Relaxed surfaces of BaCoO2 (P3121)

Miller indices refer to the conventional cell with roughly a = 5.9 Å, c = 6.8 Å. A slab's termination, or an adsorbate's site, needn't be the most stable one. Unless it was free, the lattice is the bulk crystal's, which may come from another functional.

A (0001) slab with H added as an adsorbate (12 Ba, 12 Co, 1 H and 24 O atoms, net moment 1 μB), relaxed in r2SCAN with the first 35 atoms held:
49
Lattice="5.843 0 0 0 10.1203 0 0 0 29.232" pbc="T T F"
Ba 2.104 0.08 6.667
O 3.085 2.412 6.927
O 0.65 8.273 7.244
Co 1.84 3.089 7.925
Co 4.95 8.288 8.069
O 3.605 9.419 8.535
O 0.761 4.246 8.738
Ba 1.978 6.723 8.838
Ba 4.756 1.938 8.879
O 1.471 1.409 9.055
O 4.61 6.755 9.251
Co 5.317 5.136 9.938
Co 2.358 10.106 9.972
O 4.517 3.648 10.9
O 1.726 8.57 10.873
Ba 1.851 3.266 11.164
Ba 4.882 8.472 11.236
O 3.649 0.754 11.306
O 0.834 5.705 11.355
Co 4.589 2.138 12.231
Co 1.769 7.122 12.2
O 0.427 2.111 13.128
O 3.431 7.254 13.142
Ba 4.955 5.098 13.321
Ba 2.033 10.082 13.413
O 3.348 2.948 13.604
O 0.51 7.926 13.59
Co 1.668 2.922 14.502
Co 4.691 8.058 14.533
O 0.728 4.305 15.427
O 3.755 9.475 15.377
Ba 1.961 6.708 15.497
Ba 4.772 1.794 15.57
O 1.597 1.411 15.833
O 4.648 6.61 15.859
Co 5.299 5.079 16.749
Co 2.364 10.027 16.797
O 1.67 8.401 17.473
O 4.45 3.683 17.742
Ba 1.902 3.103 17.804
Ba 4.884 8.484 17.882
O 3.61 0.787 17.991
O 0.729 5.731 18.206
Co 2.03 6.907 18.688
Co 4.753 1.782 18.926
O 3.559 6.982 19.544
Ba 4.923 4.981 19.935
O 0.294 2.564 19.975
H 0.648 1.915 20.587

A (0001) slab (12 Ba, 12 Co and 24 O atoms), relaxed in r2SCAN with the first 35 atoms held:
48
Lattice="5.843 0 0 0 10.1203 0 0 0 29.232" pbc="T T F"
Ba 2.104 0.08 6.667
O 3.085 2.412 6.927
O 0.65 8.273 7.244
Co 1.84 3.089 7.925
Co 4.95 8.288 8.069
O 3.605 9.419 8.535
O 0.761 4.246 8.738
Ba 1.978 6.723 8.838
Ba 4.756 1.938 8.879
O 1.471 1.409 9.055
O 4.61 6.755 9.251
Co 5.317 5.136 9.938
Co 2.358 10.106 9.972
O 4.517 3.648 10.9
O 1.726 8.57 10.873
Ba 1.851 3.266 11.164
Ba 4.882 8.472 11.236
O 3.649 0.754 11.306
O 0.834 5.705 11.355
Co 4.589 2.138 12.231
Co 1.769 7.122 12.2
O 0.427 2.111 13.128
O 3.431 7.254 13.142
Ba 4.955 5.098 13.321
Ba 2.033 10.082 13.413
O 3.348 2.948 13.604
O 0.51 7.926 13.59
Co 1.668 2.922 14.502
Co 4.691 8.058 14.533
O 0.728 4.305 15.427
O 3.755 9.475 15.377
Ba 1.961 6.708 15.497
Ba 4.772 1.794 15.57
O 1.597 1.411 15.833
O 4.648 6.61 15.859
Co 5.28 5.075 16.759
Co 2.397 10.044 16.795
O 1.689 8.424 17.479
O 4.393 3.651 17.679
Ba 1.834 3.122 17.855
Ba 4.899 8.459 17.896
O 3.682 0.815 17.994
O 0.686 5.759 18.197
Co 2.029 6.892 18.664
Co 4.761 1.972 18.809
O 3.571 6.914 19.491
O 0.164 2.649 19.807
Ba 5.023 4.981 20.063

A (0001) slab (12 Ba, 12 Co and 24 O atoms), relaxed in HSE06+D4 with the first 35 atoms held:
48
Lattice="5.843 0 0 0 10.1203 0 0 0 29.232" pbc="T T F"
Ba 2.104 0.08 6.667
O 3.085 2.412 6.927
O 0.65 8.273 7.244
Co 1.84 3.089 7.925
Co 4.95 8.288 8.069
O 3.605 9.419 8.535
O 0.761 4.246 8.738
Ba 1.978 6.723 8.838
Ba 4.756 1.938 8.879
O 1.471 1.409 9.055
O 4.61 6.755 9.251
Co 5.317 5.136 9.938
Co 2.358 10.106 9.972
O 4.517 3.648 10.9
O 1.726 8.57 10.873
Ba 1.851 3.266 11.164
Ba 4.882 8.472 11.236
O 3.649 0.754 11.306
O 0.834 5.705 11.355
Co 4.589 2.138 12.231
Co 1.769 7.122 12.2
O 0.427 2.111 13.128
O 3.431 7.254 13.142
Ba 4.955 5.098 13.321
Ba 2.033 10.082 13.413
O 3.348 2.948 13.604
O 0.51 7.926 13.59
Co 1.668 2.922 14.502
Co 4.691 8.058 14.533
O 0.728 4.305 15.427
O 3.755 9.475 15.377
Ba 1.961 6.708 15.497
Ba 4.772 1.794 15.57
O 1.597 1.411 15.833
O 4.648 6.61 15.859
Co 5.303 5.076 16.78
Co 2.414 10.041 16.787
O 1.641 8.414 17.459
O 4.371 3.636 17.669
Ba 1.849 3.124 17.837
Ba 4.903 8.437 17.866
O 3.747 0.778 17.987
O 0.734 5.72 18.225
Co 2.061 6.937 18.646
Co 4.788 1.99 18.795
O 3.627 6.864 19.46
O 0.213 2.673 19.787
Ba 5.079 4.975 20.07

A (0001) slab with H added as an adsorbate (12 Ba, 12 Co, 1 H and 24 O atoms, net moment 1 μB), relaxed in HSE06+D4 with the first 35 atoms held:
49
Lattice="5.843 0 0 0 10.1203 0 0 0 29.232" pbc="T T F"
Ba 2.104 0.08 6.667
O 3.085 2.412 6.927
O 0.65 8.273 7.244
Co 1.84 3.089 7.925
Co 4.95 8.288 8.069
O 3.605 9.419 8.535
O 0.761 4.246 8.738
Ba 1.978 6.723 8.838
Ba 4.756 1.938 8.879
O 1.471 1.409 9.055
O 4.61 6.755 9.251
Co 5.317 5.136 9.938
Co 2.358 10.106 9.972
O 4.517 3.648 10.9
O 1.726 8.57 10.873
Ba 1.851 3.266 11.164
Ba 4.882 8.472 11.236
O 3.649 0.754 11.306
O 0.834 5.705 11.355
Co 4.589 2.138 12.231
Co 1.769 7.122 12.2
O 0.427 2.111 13.128
O 3.431 7.254 13.142
Ba 4.955 5.098 13.321
Ba 2.033 10.082 13.413
O 3.348 2.948 13.604
O 0.51 7.926 13.59
Co 1.668 2.922 14.502
Co 4.691 8.058 14.533
O 0.728 4.305 15.427
O 3.755 9.475 15.377
Ba 1.961 6.708 15.497
Ba 4.772 1.794 15.57
O 1.597 1.411 15.833
O 4.648 6.61 15.859
Co 5.328 5.084 16.765
Co 2.372 10.012 16.778
O 1.606 8.385 17.439
O 4.389 3.717 17.73
Ba 1.922 3.07 17.801
Ba 4.883 8.475 17.862
O 3.63 0.759 17.982
O 0.77 5.675 18.249
Co 2.044 6.943 18.664
Co 4.771 1.738 18.947
O 3.604 6.958 19.504
Ba 4.913 4.95 19.904
O 0.317 2.541 19.971
H 0.686 1.913 20.591
